Relaxed crystal structures

CsBa2Br5 (I4/mcm), relaxed in r2SCAN+rVV10:
{"group": "I4/mcm", "cell": {"a": 8.931, "c": 14.665}, "sites": [["Cs", "4a", 0, 0, 0.25], ["Ba", "8h", 0.157, 0.657, 0], ["Br", "4c", 0, 0, 0], ["Br", "16l", 0.1462, 0.6462, 0.3644]]}

Cs2IBr5 (P21/m), relaxed in r2SCAN+rVV10:
{"group": "P2_1/m", "cell": {"a": 10.341, "b": 6.491, "c": 9.253, "beta": 88.04}, "sites": [["Cs", "2e", 0.8342, 0.25, 0.4567], ["Cs", "2e", 0.3243, 0.25, 0.03], ["I", "2e", 0.381, 0.25, 0.5572], ["Br", "2e", 0.1729, 0.25, 0.3735], ["Br", "2e", 0.5756, 0.25, 0.7388], ["Br", "2e", 0.8694, 0.25, 0.9507], ["Br", "2e", 0.666, 0.25, 0.1337], ["Br", "2e", 0.0576, 0.25, 0.7717]]}

Cs2IBr5 (R-3m), relaxed in r2SCAN+rVV10:
{"group": "R-3m", "cell": {"a": 6.403, "c": 25.114}, "sites": [["I", "3a", 0, 0, 0], ["Br", "3b", 0, 0, 0.5], ["Br", "6c", 0, 0, 0.1078], ["Cs", "6c", 0, 0, 0.2503], ["Br", "6c", 0, 0, 0.398]]}

Fr2IBr5 (R-3m), relaxed in r2SCAN+rVV10:
{"group": "R-3m", "cell": {"a": 6.492, "c": 25.259}, "sites": [["I", "3a", 0, 0, 0], ["Br", "3b", 0, 0, 0.5], ["Br", "6c", 0, 0, 0.1073], ["Fr", "6c", 0, 0, 0.2505], ["Br", "6c", 0, 0, 0.3985]]}

Fr2IBr5 (Fmmm), relaxed in r2SCAN+rVV10:
{"group": "Fmmm", "cell": {"a": 12.274, "b": 12.211, "c": 8.853}, "sites": [["I", "4a", 0, 0, 0], ["Br", "4b", 0, 0, 0.5], ["Br", "8g", 0.2217, 0, 0], ["Br", "8h", 0, 0.2887, 0], ["Fr", "8f", 0.25, 0.25, 0.25]]}

Cs2AlBr5 (I4/mcm), relaxed in r2SCAN+rVV10:
{"group": "I4/mcm", "cell": {"a": 9.539, "c": 15.304}, "sites": [["Al", "4b", 0, 0.5, 0.25], ["Cs", "8h", 0.1681, 0.6681, 0], ["Br", "4c", 0, 0, 0], ["Br", "16l", 0.137, 0.637, 0.3399]]}

CsBr (F-43m), relaxed in r2SCAN+rVV10:
{"group": "F-43m", "cell": {"a": 8.079}, "sites": [["Cs", "4a", 0, 0, 0], ["Br", "4c", 0.25, 0.25, 0.25]]}

Fr2YBr5 (P4/mmm), relaxed in r2SCAN+rVV10:
{"group": "P4/mmm", "cell": {"a": 7.876, "c": 5.533}, "sites": [["Y", "1a", 0, 0, 0], ["Br", "1b", 0, 0, 0.5], ["Br", "4j", 0.248, 0.248, 0], ["Fr", "2e", 0, 0.5, 0.5]]}

Fr2CsBr5 (C2/m), relaxed in r2SCAN+rVV10:
{"group": "C2/m", "cell": {"a": 6.189, "b": 6.354, "c": 16.117, "beta": 99.51}, "sites": [["Br", "2a", 0, 0, 0], ["Br", "4i", 0.3367, 0, 0.115], ["Fr", "4i", 0.8864, 0, 0.2342], ["Br", "4i", 0.444, 0, 0.3695], ["Cs", "2c", 0, 0, 0.5]]}

Fr2InBr5 (P4/mmm), relaxed in r2SCAN+rVV10:
{"group": "P4/mmm", "cell": {"a": 7.695, "c": 5.501}, "sites": [["In", "1a", 0, 0, 0], ["Br", "1b", 0, 0, 0.5], ["Br", "4j", 0.2436, 0.2436, 0], ["Fr", "2e", 0, 0.5, 0.5]]}

Fr2InBr5 (P4/mmm), relaxed in r2SCAN:
{"group": "P4/mmm", "cell": {"a": 7.871, "c": 5.545}, "sites": [["In", "1a", 0, 0, 0], ["Br", "1b", 0, 0, 0.5], ["Br", "4j", 0.2387, 0.2387, 0], ["Fr", "2e", 0, 0.5, 0.5]]}

Fr2TlBr5 (P4/mmm), relaxed in r2SCAN:
{"group": "P4/mmm", "cell": {"a": 7.866, "c": 5.672}, "sites": [["Tl", "1a", 0, 0, 0], ["Br", "1b", 0, 0, 0.5], ["Br", "4j", 0.245, 0.245, 0], ["Fr", "2e", 0, 0.5, 0.5]]}

Fr2ScBr5 (P4/mmm), relaxed in r2SCAN+rVV10:
{"group": "P4/mmm", "cell": {"a": 7.763, "c": 5.34}, "sites": [["Sc", "1a", 0, 0, 0], ["Br", "1b", 0, 0, 0.5], ["Br", "4j", 0.2394, 0.2394, 0], ["Fr", "2e", 0, 0.5, 0.5]]}

Fr2IBr5 (Cm), relaxed in r2SCAN+rVV10:
{"group": "Cm", "cell": {"a": 9.7, "b": 7.223, "c": 9.622, "beta": 79.39}, "sites": [["Fr", "2a", 0.834, 0, 0.457], ["Fr", "2a", 0.2415, 0, 0.039], ["I", "2a", 0.4077, 0, 0.6173], ["Br", "2a", 0.216, 0, 0.4275], ["Br", "2a", 0.5864, 0, 0.7924], ["Br", "2a", 0.819, 0, 1.0027], ["Br", "2a", 0.5913, 0, 0.2058], ["Br", "2a", 0.005, 0, 0.785]]}

Fr2AuBr5 (P4/mmm), relaxed in r2SCAN:
{"group": "P4/mmm", "cell": {"a": 7.556, "c": 5.639}, "sites": [["Au", "1a", 0, 0, 0], ["Br", "1b", 0, 0, 0.5], ["Br", "4j", 0.2401, 0.2401, 0], ["Fr", "2e", 0, 0.5, 0.5]]}

Fr2TlBr5 (P4/mmm), relaxed in r2SCAN+rVV10:
{"group": "P4/mmm", "cell": {"a": 7.699, "c": 5.617}, "sites": [["Tl", "1a", 0, 0, 0], ["Br", "1b", 0, 0, 0.5], ["Br", "4j", 0.2496, 0.2496, 0], ["Fr", "2e", 0, 0.5, 0.5]]}

Fr2IBr5 (P21/m), relaxed in r2SCAN+rVV10:
{"group": "P2_1/m", "cell": {"a": 10.442, "b": 6.626, "c": 9.399, "beta": 87.55}, "sites": [["Fr", "2e", 0.835, 0.25, 0.4517], ["Fr", "2e", 0.3223, 0.25, 0.0312], ["I", "2e", 0.3845, 0.25, 0.5614], ["Br", "2e", 0.1789, 0.25, 0.3817], ["Br", "2e", 0.5771, 0.25, 0.7388], ["Br", "2e", 0.8682, 0.25, 0.9502], ["Br", "2e", 0.666, 0.25, 0.1302], ["Br", "2e", 0.055, 0.25, 0.772]]}

Fr2IBr5 (C2/m), relaxed in r2SCAN+rVV10:
{"group": "C2/m", "cell": {"a": 9.246, "b": 6.493, "c": 11.228, "beta": 114.07}, "sites": [["I", "2a", 0, 0, 0], ["Br", "2c", 0, 0, 0.5], ["Br", "4i", 0.2145, 0, 0.8926], ["Fr", "4i", 0.5047, 0, 0.7466], ["Br", "4i", 0.798, 0, 0.6026]]}
